Relaxed structures from a DFT study of Al on Si's site in SiC (P63mc)

They can include metastable forms and reference structures, such as a clean host or a free molecule. Learned potentials proposed many of the starting structures, and made any amorphous part.

A periodic cell (AlC200Si199, charge -1), relaxed in r2SCAN:
400
Lattice="15.3893 0 0 -7.6947 13.3275 0 0 0 20.1545" pbc="T T T"
Si 6.156 0 0
Si 9.233 0 -0.001
Si 12.31 0 0
Si 1.539 2.666 0.001
Si 4.618 2.666 0.001
Si 7.696 2.664 0.001
Si 10.77 2.664 0.001
Si 13.848 2.666 0.001
Si -0.002 5.332 0.001
Si 3.079 5.332 0.001
Si 6.16 5.334 0.005
Si 9.233 5.319 0.013
Si 12.306 5.334 0.005
Si -4.607 8.003 0.013
Si -1.539 7.999 0.001
Si 1.539 7.998 0
Si 4.616 7.999 0.001
Si 7.684 8.003 0.013
Si -3.076 10.661 0.001
Si 0 10.662 -0.001
Si 3.077 10.662 -0.001
Si 6.153 10.661 0.001
Si 9.233 10.657 0.005
Si -4.617 13.326 0.001
Si 7.694 13.326 0.001
C 0 0.001 1.89
C 3.077 0.001 1.89
C 6.155 0 1.889
C 12.311 0 1.889
C -1.538 2.665 1.89
C 1.539 2.666 1.889
C 4.616 2.665 1.89
C 7.686 2.651 1.889
C 10.781 2.651 1.889
C 9.233 5.248 1.862
C -3.079 5.332 1.891
C 0 5.331 1.89
C 3.077 5.331 1.89
C 6.157 5.332 1.891
C -4.545 8.038 1.862
C -1.523 7.997 1.889
C 1.539 7.996 1.889
C 4.6 7.997 1.889
C 7.622 8.038 1.862
C -6.156 10.661 1.891
C -3.07 10.677 1.889
C 0.002 10.663 1.888
C 3.076 10.663 1.888
C 6.147 10.677 1.889
C 1.539 13.325 1.888
Si -0.001 1.777 2.519
Si 3.078 1.777 2.519
Si 6.156 1.774 2.518
Si 9.233 1.777 2.516
Si 12.311 1.774 2.518
Si -1.545 4.446 2.518
Si 1.539 4.443 2.519
Si 4.622 4.446 2.518
Si 7.708 4.437 2.51
Si 10.759 4.437 2.51
Si -3.08 7.123 2.51
Si 0.002 7.11 2.518
Si 3.075 7.11 2.518
Si 6.157 7.123 2.51
Al 9.233 7.108 2.523
Si -4.605 9.765 2.51
Si -1.539 9.774 2.516
Si 1.539 9.774 2.518
Si 4.616 9.774 2.516
Si 7.683 9.765 2.51
Si -6.156 12.433 2.518
Si -3.075 12.441 2.518
Si 0 12.439 2.518
Si 3.078 12.439 2.518
Si 6.153 12.441 2.518
C 0 1.777 4.416
C 3.078 1.777 4.416
C 6.155 1.777 4.416
C 9.233 1.777 4.415
C 12.311 1.777 4.416
C -1.539 4.443 4.415
C 1.539 4.443 4.416
C 4.617 4.443 4.415
C 7.696 4.442 4.415
C 10.77 4.442 4.415
C -3.079 7.11 4.415
C 0 7.108 4.416
C 3.077 7.108 4.416
C 6.156 7.11 4.415
C -4.615 9.772 4.415
C -1.539 9.774 4.415
C 1.539 9.774 4.415
C 4.616 9.774 4.415
C 7.693 9.772 4.415
C -6.156 12.439 4.415
C -3.078 12.44 4.416
C 0 12.439 4.415
C 3.078 12.439 4.415
C 6.155 12.44 4.416
C 9.233 7.108 4.506
Si 0 -0.001 5.036
Si 3.077 -0.001 5.036
Si 6.155 0.001 5.037
Si 9.233 0.002 5.036
Si 12.312 0.001 5.037
Si -1.54 2.667 5.036
Si 1.539 2.666 5.036
Si 4.618 2.667 5.036
Si 7.696 2.671 5.035
Si 10.771 2.671 5.035
Si -0.002 5.332 5.036
Si 3.079 5.332 5.036
Si 6.161 5.334 5.031
Si 9.233 5.345 5.046
Si 12.306 5.334 5.031
Si -1.544 7.995 5.035
Si 1.539 7.996 5.037
Si 4.621 7.995 5.035
Si 7.706 7.99 5.046
Si 10.76 7.99 5.046
Si -3.082 10.659 5.035
Si -0.002 10.662 5.036
Si 3.079 10.662 5.036
Si 6.159 10.659 5.035
Si 9.233 10.656 5.031
C 0 0 6.928
C 3.078 0 6.928
C 6.156 0 6.928
C 9.233 0 6.928
C 12.311 0 6.928
C -1.539 2.666 6.928
C 1.539 2.666 6.928
C 4.617 2.666 6.928
C 7.695 2.664 6.929
C 10.772 2.664 6.929
C -3.079 5.332 6.927
C 0 5.331 6.928
C 3.078 5.331 6.928
C 6.156 5.332 6.927
C 9.233 5.321 6.944
C -4.608 8.002 6.944
C -1.538 7.998 6.929
C 1.539 7.997 6.928
C 4.615 7.998 6.929
C 7.686 8.002 6.944
C -6.156 10.661 6.927
C -3.077 10.663 6.929
C 0 10.662 6.928
C 3.077 10.662 6.928
C 6.154 10.663 6.929
Si 1.539 0.888 7.556
Si 4.617 0.889 7.556
Si 7.694 0.889 7.556
Si 10.772 0.889 7.556
Si 13.85 0.889 7.556
Si -0.001 3.555 7.556
Si 3.078 3.555 7.556
Si 6.157 3.556 7.556
Si 9.233 3.553 7.563
Si 12.31 3.556 7.556
Si -1.541 6.22 7.556
Si 1.539 6.22 7.556
Si 4.619 6.22 7.556
Si 7.696 6.221 7.56
Si 10.77 6.221 7.56
Si -3.077 8.886 7.563
Si -0.001 8.885 7.556
Si 3.078 8.885 7.556
Si 6.154 8.886 7.563
Si 9.233 8.883 7.56
Si -4.618 11.549 7.556
Si 7.695 11.549 7.556
Si -1.54 11.551 7.556
Si 1.539 11.551 7.556
Si 4.617 11.551 7.556
C 1.539 0.889 9.453
C 4.617 0.889 9.454
C 7.694 0.888 9.454
C 10.772 0.888 9.454
C 13.85 0.889 9.454
C 0 3.554 9.453
C 3.078 3.554 9.453
C 6.156 3.554 9.454
C 9.233 3.551 9.46
C 12.311 3.554 9.454
C -1.539 6.22 9.454
C 1.539 6.22 9.454
C 4.617 6.22 9.454
C 7.694 6.219 9.458
C 10.773 6.219 9.458
C -3.075 8.887 9.46
C 0 8.885 9.454
C 3.077 8.885 9.454
C 6.152 8.887 9.46
C 9.233 8.886 9.458
C -4.617 11.551 9.454
C -1.539 11.551 9.454
C 1.539 11.551 9.453
C 4.616 11.551 9.454
C 7.694 11.551 9.454
Si 0 0 10.076
Si 3.078 0 10.076
Si 6.156 0 10.076
Si 9.233 0 10.076
Si 12.311 0 10.076
Si -1.54 2.666 10.076
Si 1.539 2.666 10.076
Si 4.617 2.666 10.076
Si 7.694 2.665 10.078
Si 10.772 2.665 10.078
Si -3.079 5.331 10.077
Si -0.001 5.331 10.076
Si 3.078 5.331 10.076
Si 6.156 5.331 10.077
Si 9.233 5.33 10.078
Si -4.616 7.997 10.078
Si -1.539 7.997 10.078
Si 1.539 7.997 10.076
Si 4.616 7.997 10.078
Si 7.694 7.997 10.078
Si -6.156 10.662 10.077
Si -3.078 10.663 10.078
Si 0 10.662 10.076
Si 3.078 10.662 10.076
Si 6.155 10.663 10.078
C 0 0 11.966
C 3.077 0 11.966
C 6.155 0 11.966
C 9.233 0 11.966
C 12.311 0 11.966
C -1.539 2.666 11.966
C 1.539 2.666 11.966
C 4.616 2.666 11.966
C 7.694 2.665 11.967
C 10.773 2.665 11.967
C -3.078 5.331 11.967
C 0 5.331 11.966
C 3.077 5.331 11.966
C 6.155 5.331 11.967
C 9.233 5.331 11.968
C -4.617 7.997 11.968
C -1.538 7.996 11.967
C 1.539 7.996 11.966
C 4.616 7.996 11.967
C 7.694 7.997 11.968
C -6.156 10.663 11.967
C -3.078 10.663 11.967
C 0 10.662 11.966
C 3.078 10.662 11.966
C 6.156 10.663 11.967
Si 0 1.777 12.597
Si 3.078 1.777 12.597
Si 6.155 1.777 12.597
Si 9.233 1.777 12.597
Si 12.312 1.777 12.597
Si -1.539 4.443 12.597
Si 1.539 4.443 12.597
Si 4.617 4.443 12.597
Si 7.694 4.443 12.598
Si 10.772 4.443 12.598
Si -3.078 7.108 12.598
Si 0 7.108 12.597
Si 3.077 7.108 12.597
Si 6.156 7.108 12.598
Si 9.233 7.108 12.598
Si -4.617 9.774 12.598
Si -1.539 9.774 12.597
Si 1.539 9.774 12.596
Si 4.617 9.774 12.597
Si 7.695 9.774 12.598
Si -6.156 12.439 12.597
Si -3.078 12.44 12.597
Si 0 12.439 12.596
Si 3.078 12.439 12.596
Si 6.156 12.44 12.597
C 0 1.777 14.492
C 3.077 1.777 14.492
C 6.155 1.777 14.491
C 9.233 1.777 14.492
C 12.312 1.777 14.491
C -1.539 4.443 14.493
C 1.539 4.442 14.492
C 4.616 4.443 14.493
C 7.694 4.443 14.493
C 10.772 4.443 14.493
C -3.078 7.108 14.493
C 0 7.108 14.491
C 3.077 7.108 14.491
C 6.155 7.108 14.493
C 9.233 7.108 14.493
C -4.617 9.774 14.493
C -1.539 9.774 14.492
C 1.539 9.773 14.491
C 4.616 9.774 14.492
C 7.694 9.774 14.493
C -6.156 12.439 14.493
C -3.078 12.44 14.491
C 0 12.439 14.491
C 3.078 12.439 14.491
C 6.156 12.44 14.491
Si 0 0 15.117
Si 3.077 0 15.117
Si 6.155 0 15.116
Si 9.233 0 15.116
Si 12.312 0.001 15.116
Si -1.539 2.666 15.117
Si 1.539 2.666 15.117
Si 4.616 2.666 15.117
Si 7.694 2.666 15.115
Si 10.773 2.666 15.115
Si -3.079 5.331 15.118
Si 0 5.331 15.117
Si 3.078 5.331 15.117
Si 6.156 5.331 15.118
Si 9.233 5.332 15.119
Si -4.617 7.996 15.119
Si -1.539 7.996 15.115
Si 1.539 7.996 15.116
Si 4.616 7.996 15.115
Si 7.695 7.996 15.119
Si -6.156 10.662 15.118
Si -3.079 10.663 15.115
Si 0 10.662 15.116
Si 3.078 10.662 15.116
Si 6.156 10.663 15.115
C 0 0 17.005
C 3.078 0 17.005
C 6.155 0 17.003
C 9.233 0 17.003
C 12.311 0 17.003
C -1.539 2.666 17.005
C 1.539 2.666 17.005
C 4.616 2.666 17.005
C 7.693 2.664 17.001
C 10.774 2.664 17.001
C -3.078 5.331 17.005
C 0 5.331 17.005
C 3.078 5.331 17.005
C 6.156 5.331 17.005
C 9.233 5.33 17.005
C -4.616 7.997 17.005
C -1.537 7.996 17.001
C 1.539 7.996 17.003
C 4.615 7.996 17.001
C 7.694 7.997 17.005
C -6.156 10.662 17.005
C -3.078 10.664 17.001
C 0 10.662 17.003
C 3.077 10.662 17.003
C 6.155 10.664 17.001
Si 1.539 0.888 17.637
Si 4.617 0.889 17.637
Si 7.694 0.889 17.635
Si 10.773 0.889 17.635
Si 13.85 0.889 17.637
Si -0.001 3.554 17.637
Si 3.078 3.554 17.637
Si 6.156 3.555 17.638
Si 9.233 3.551 17.634
Si 12.31 3.555 17.638
Si -1.54 6.22 17.638
Si 1.539 6.22 17.637
Si 4.618 6.22 17.638
Si 7.696 6.22 17.643
Si 10.771 6.22 17.643
Si -3.075 8.887 17.634
Si 0 8.885 17.635
Si 3.078 8.885 17.635
Si 6.153 8.887 17.634
Si 9.233 8.884 17.643
Si -4.617 11.55 17.638
Si 7.695 11.55 17.638
Si -1.539 11.551 17.635
Si 1.539 11.551 17.635
Si 4.617 11.551 17.635
C 1.539 0.889 19.531
C 4.617 0.889 19.531
C 7.694 0.886 19.529
C 10.773 0.886 19.529
C 13.85 0.889 19.531
C 9.233 3.544 19.517
C 0 3.554 19.531
C 3.078 3.554 19.531
C 6.156 3.554 19.531
C 12.311 3.554 19.531
C -1.539 6.22 19.531
C 1.539 6.22 19.531
C 4.616 6.22 19.531
C 7.695 6.22 19.533
C 10.772 6.22 19.533
C -3.069 8.89 19.517
C 0.002 8.886 19.529
C 3.075 8.886 19.529
C 6.147 8.89 19.517
C 9.233 8.884 19.533
C -4.617 11.551 19.531
C -1.538 11.552 19.529
C 1.539 11.551 19.529
C 4.615 11.552 19.529
C 7.694 11.551 19.531
